Relaxed structures: Pnma InSbS3(001) on Fm-3m SrO(100)

2 cells of InSbS3(001) on 5 of SrO(100), with [010] along [011]; the film is strained by −2.3% and −4.9% in the plane and +3.8% along its normal. The learned potential PET-MAD placed the film on the substrate, for up to three pairs of terminations. DFT then relaxed up to 6 Å on each side of the interface, with the rest of the substrate held and the rest of the film rigid, and the same atoms of each slab alone.

The interface (12 In, 35 O, 36 S, 12 Sb and 35 Sr atoms), relaxed in r2SCAN+rVV10:
130
Lattice="3.6408 0 0 0 18.2039 0 0 0 51.2" pbc="T T F"
Sr 3.64 0 6.668
O 1.819 1.816 6.739
Sr 3.64 3.641 6.668
O 1.819 5.457 6.739
Sr 3.64 7.282 6.668
O 1.819 9.098 6.739
Sr 3.64 10.922 6.668
O 1.819 12.738 6.739
Sr 3.64 14.563 6.668
O 1.819 16.379 6.739
O 3.639 0.001 9.219
Sr 1.821 1.822 9.218
O 3.639 3.642 9.219
Sr 1.821 5.463 9.218
O 3.639 7.283 9.219
Sr 1.821 9.104 9.218
O 3.639 10.924 9.219
Sr 1.821 12.744 9.218
O 3.639 14.565 9.219
Sr 1.821 16.385 9.218
Sr 0 0 11.799
O 1.82 1.82 11.799
Sr 0 3.641 11.799
O 1.82 5.461 11.799
Sr 0 7.282 11.799
O 1.82 9.102 11.799
Sr 0 10.922 11.799
O 1.82 12.743 11.799
Sr 0 14.563 11.799
O 1.82 16.384 11.799
O 0 0 14.374
Sr 1.82 1.82 14.374
O 0 3.641 14.374
Sr 1.82 5.461 14.374
O 0 7.282 14.374
Sr 1.82 9.102 14.374
O 0 10.922 14.374
Sr 1.82 12.743 14.374
O 0 14.563 14.374
Sr 1.82 16.384 14.374
Sr 0 0 16.948
O 1.82 1.82 16.948
Sr 0 3.641 16.948
O 1.82 5.461 16.948
Sr 0 7.282 16.948
O 1.82 9.102 16.948
Sr 0 10.922 16.948
O 1.82 12.743 16.948
Sr 0 14.563 16.948
O 1.82 16.384 16.948
Sr 1.82 1.823 19.522
O 3.64 3.635 19.539
Sr 1.819 5.453 19.509
O 3.64 7.284 19.541
Sr 1.82 9.107 19.535
Sr 1.82 12.717 19.509
O 0 14.576 19.513
Sr 1.82 16.396 19.52
O 3.64 10.916 19.56
O 3.64 18.188 19.565
O 1.819 1.816 21.986
O 1.816 5.46 21.972
Sr 3.638 7.264 22.045
O 1.819 9.081 22.035
O 1.82 12.733 21.973
Sr 0.001 14.543 21.992
Sr 3.64 0.031 22.106
Sr 3.64 3.632 22.082
Sr 3.64 10.922 22.143
O 1.819 16.391 22.084
S 3.607 5.349 24.874
S 3.603 14.339 24.971
Sb 1.784 15.879 25.803
Sb 1.786 6.799 25.862
S 1.784 2.162 26.081
S 1.783 11.251 26.133
In 3.605 3.66 27.009
In 3.603 12.751 27.089
S 3.605 8.295 27.734
S 3.605 17.424 27.705
S 1.786 5.416 27.917
S 1.784 14.546 27.927
In 1.784 1.048 28.406
In 1.783 10.129 28.425
S 3.605 2.517 29.352
S 3.604 11.59 29.395
Sb 3.604 7.111 29.949
Sb 3.604 16.227 29.915
S 1.784 8.689 30.69
S 1.784 17.791 30.69
S 1.783 4.131 31.849
S 1.783 13.233 31.849
Sb 3.603 2.579 32.649
Sb 3.603 11.681 32.649
S 3.605 7.018 33.115
S 3.605 16.12 33.115
In 1.783 5.566 34.108
In 1.783 14.668 34.108
S 1.783 0.976 34.58
S 1.783 10.078 34.58
S 3.602 3.796 34.867
S 3.602 12.898 34.867
In 3.602 8.303 35.344
In 3.602 17.405 35.344
S 1.781 6.857 36.336
S 1.781 15.959 36.336
Sb 1.781 2.191 36.795
Sb 1.781 11.293 36.795
S 3.602 0.639 37.6
S 3.602 9.741 37.6
S 3.603 5.196 38.774
S 3.603 14.298 38.774
Sb 1.784 6.768 39.528
Sb 1.784 15.87 39.528
S 1.782 2.261 40.068
S 1.782 11.363 40.068
In 3.603 3.717 41.024
In 3.603 12.819 41.024
S 3.603 8.463 41.534
S 3.603 17.565 41.534
S 1.782 5.56 41.722
S 1.782 14.662 41.722
In 1.783 1.129 42.435
In 1.783 10.231 42.435
S 3.604 2.623 43.334
S 3.604 11.725 43.334
Sb 3.606 7.101 43.59
Sb 3.606 16.203 43.59
S 1.782 8.568 44.58
S 1.782 17.67 44.58

The strained slab of Pnma InSbS3(001) alone (12 In, 36 S and 12 Sb atoms), relaxed in r2SCAN+rVV10:
60
Lattice="3.6408 0 0 0 18.2039 0 0 0 33.6" pbc="T T F"
S 3.598 5.328 6.934
S 3.598 14.43 6.934
Sb 1.778 6.788 7.926
Sb 1.778 15.89 7.926
S 1.778 2.161 8.178
S 1.778 11.262 8.178
In 3.599 3.669 9.065
In 3.599 12.771 9.065
S 3.598 8.334 9.799
S 3.598 17.436 9.799
S 1.778 5.429 9.975
S 1.778 14.531 9.975
In 1.778 1.077 10.493
In 1.778 10.179 10.493
S 3.599 2.544 11.433
S 3.599 11.646 11.433
Sb 3.599 7.149 12.008
Sb 3.599 16.251 12.008
S 1.778 8.715 12.757
S 1.778 17.817 12.757
S 1.777 4.157 13.916
S 1.777 13.259 13.916
Sb 3.597 2.605 14.716
Sb 3.597 11.707 14.716
S 3.599 7.044 15.183
S 3.599 16.146 15.183
In 1.777 5.593 16.175
In 1.777 14.695 16.175
S 1.777 1.002 16.647
S 1.777 10.104 16.647
S 3.595 3.823 16.934
S 3.595 12.925 16.934
In 3.596 8.33 17.412
In 3.596 17.432 17.412
S 1.774 6.884 18.403
S 1.774 15.986 18.403
Sb 1.775 2.217 18.862
Sb 1.775 11.319 18.862
S 3.596 0.666 19.668
S 3.596 9.768 19.668
S 3.597 5.222 20.842
S 3.597 14.324 20.842
Sb 1.778 6.794 21.595
Sb 1.778 15.896 21.595
S 1.776 2.287 22.135
S 1.776 11.389 22.135
In 3.597 3.743 23.092
In 3.597 12.845 23.092
S 3.597 8.489 23.601
S 3.597 17.591 23.601
S 1.776 5.586 23.789
S 1.776 14.688 23.789
In 1.777 1.155 24.503
In 1.777 10.257 24.503
S 3.598 2.649 25.402
S 3.598 11.751 25.402
Sb 3.599 7.127 25.657
Sb 3.599 16.229 25.657
S 1.776 8.594 26.647
S 1.776 17.696 26.647
